Relaxed point defects in PdZn3 (I4/mmm)

Each is one defect in a periodic cell, named by the atoms that it adds and removes. Nearby atoms may have rearranged, and its site needn't be the most stable one. Unless it was free, the lattice is the bulk crystal's, which may come from another functional.

One Zn vacancy (Pd16Zn47), relaxed in r2SCAN:
63
Lattice="7.4217 7.4217 0 0 -7.4217 8.0591 14.8433 -14.8433 16.1182" pbc="T T T"
Zn 3.678 -3.669 4.018
Zn 3.744 -0.042 4.018
Zn 7.422 3.71 4.022
Zn 3.711 -1.855 6.044
Zn 7.422 -1.92 6.015
Zn 5.588 -0.025 6.037
Zn 9.255 -0.025 6.037
Zn 7.422 1.855 6.042
Zn 3.646 -5.566 6.074
Zn 5.542 -3.733 6.051
Pd 7.422 -0.104 8.011
Pd 3.661 -7.386 8.065
Zn 5.567 -5.566 8.067
Zn 9.276 -5.566 8.067
Pd 7.422 -3.693 8.054
Zn 9.319 -1.888 8.071
Zn 12.946 -1.823 8.071
Zn 3.711 -9.277 10.074
Zn 5.563 -7.425 10.074
Zn 9.28 -7.425 10.074
Zn 7.422 -5.566 10.074
Zn 11.156 -5.566 10.073
Zn 13.084 -3.807 10.074
Zn 9.28 -3.708 10.074
Zn 14.843 -1.879 10.074
Zn 14.843 -7.284 12.044
Zn 14.843 -3.849 12.044
Pd 5.602 -9.327 12.083
Pd 9.241 -9.327 12.083
Pd 13.024 -9.227 12.083
Zn 11.1 -7.464 12.077
Zn 7.422 -7.42 12.081
Pd 9.295 -5.566 12.094
Pd 12.884 -5.566 12.137
Zn 7.422 -12.988 14.106
Zn 11.197 -12.988 14.133
Zn 9.302 -11.154 14.11
Zn 13.01 -11.108 14.096
Zn 11.133 -9.277 14.103
Zn 14.843 -9.212 14.074
Zn 12.963 -7.4 14.11
Zn 16.723 -7.4 14.11
Pd 11.183 -14.808 16.124
Pd 11.183 -11.168 16.124
Pd 18.504 -11.168 16.124
Pd 14.843 -11.028 16.07
Zn 20.367 -9.31 16.13
Zn 16.741 -9.244 16.13
Pd 14.843 -7.44 16.113
Zn 13.126 -12.988 16.163
Zn 16.561 -12.988 16.163
Zn 11.133 -16.699 18.133
Zn 14.843 -16.675 18.133
Zn 13.084 -14.747 18.133
Zn 16.603 -14.747 18.133
Zn 18.531 -12.988 18.133
Zn 16.603 -11.228 18.133
Zn 20.407 -11.13 18.133
Zn 11.165 -18.512 20.136
Pd 16.663 -16.649 20.142
Pd 16.803 -12.988 20.196
Pd 20.391 -12.988 20.153
Zn 16.677 -18.529 22.156
